Relaxed crystal structures

Y4Pd3Al (Pmm2), relaxed in r2SCAN:
{"group": "Pmm2", "cell": {"a": 3.807, "b": 4.492, "c": 10.798}, "sites": [["Y", "1a", 0, 0, 0], ["Y", "1b", 0, 0.5, 0.2939], ["Y", "1c", 0.5, 0, 0.5093], ["Y", "1d", 0.5, 0.5, 0.7772], ["Pd", "1a", 0, 0, 0.7257], ["Pd", "1b", 0, 0.5, 0.5604], ["Pd", "1c", 0.5, 0, 0.2198], ["Al", "1d", 0.5, 0.5, 0.0719]]}

WAlSi (P3112), relaxed in r2SCAN:
{"group": "P3_112", "cell": {"a": 4.728, "c": 6.587}, "sites": [["W", "3a", 0.5067, 0.4933, "1/3"], ["Al", "3a", 0.1669, 0.8331, "1/3"], ["Si", "3a", 0.8412, 0.1588, "1/3"]]}

MoAlSi (P3112), relaxed in r2SCAN:
{"group": "P3_112", "cell": {"a": 4.733, "c": 6.583}, "sites": [["Mo", "3a", 0.5057, 0.4943, "1/3"], ["Al", "3a", 0.1664, 0.8336, "1/3"], ["Si", "3a", 0.8386, 0.1614, "1/3"]]}

MoAlSi (P3112), relaxed in PBEsol:
{"group": "P3_112", "cell": {"a": 4.716, "c": 6.57}, "sites": [["Mo", "3a", 0.5058, 0.4942, "1/3"], ["Al", "3a", 0.167, 0.833, "1/3"], ["Si", "3a", 0.8383, 0.1617, "1/3"]]}

MoAlGe (P3112), relaxed in r2SCAN:
{"group": "P3_112", "cell": {"a": 4.828, "c": 6.68}, "sites": [["Mo", "3a", 0.5025, 0.4975, "1/3"], ["Al", "3a", 0.1655, 0.8345, "1/3"], ["Ge", "3a", 0.8367, 0.1633, "1/3"]]}

Mo3Al2Ge4 (C2), relaxed in r2SCAN:
{"group": "C2", "cell": {"a": 4.824, "b": 8.365, "c": 6.694, "beta": 90.24}, "sites": [["Mo", "2a", 0, 0.4985, 0], ["Ge", "2a", 0, 0.834, 0], ["Ge", "2a", 0, 0.1574, 0], ["Mo", "4c", 0.7487, 0.2488, 0.3265], ["Al", "4c", 0.244, 0.0822, 0.3357], ["Ge", "4c", 0.2478, 0.4162, 0.3383]]}

Mo3AlGe3Si2 (C2), relaxed in r2SCAN:
{"group": "C2", "cell": {"a": 4.753, "b": 8.231, "c": 6.646, "beta": 89.47}, "sites": [["Mo", "2a", 0, 0.4985, 0], ["Al", "2a", 0, 0.8307, 0], ["Ge", "2a", 0, 0.1641, 0], ["Mo", "4c", 0.7508, 0.2431, 0.3419], ["Si", "4c", 0.2481, 0.0777, 0.3298], ["Ge", "4c", 0.2576, 0.4156, 0.333]]}

MoAlGe (Fdd2), relaxed in revTPSS:
{"group": "Fdd2", "cell": {"a": 4.83, "b": 8.831, "c": 8.316}, "sites": [["Mo", "8a", 0, 0, 0], ["Al", "8a", 0, 0, 0.3368], ["Ge", "8a", 0, 0, 0.6649]]}

Mo3AlGe4Si (C2), relaxed in r2SCAN:
{"group": "C2", "cell": {"a": 4.79, "b": 8.304, "c": 6.68, "beta": 89.48}, "sites": [["Mo", "2a", 0, 0.4985, 0], ["Al", "2a", 0, 0.8327, 0], ["Si", "2a", 0, 0.1691, 0], ["Mo", "4c", 0.7532, 0.2464, 0.3365], ["Ge", "4c", 0.2454, 0.0818, 0.3267], ["Ge", "4c", 0.2569, 0.4156, 0.3302]]}

Mo3AlGe5 (C2), no spin, relaxed in r2SCAN:
{"group": "C2", "cell": {"a": 4.822, "b": 8.352, "c": 6.723, "beta": 89.57}, "sites": [["Mo", "2a", 0, 0.4985, 0], ["Al", "2a", 0, 0.832, 0], ["Ge", "2a", 0, 0.1678, 0], ["Mo", "4c", 0.7507, 0.2469, 0.3395], ["Ge", "4c", 0.2486, 0.0796, 0.3311], ["Ge", "4c", 0.257, 0.4147, 0.3291]]}
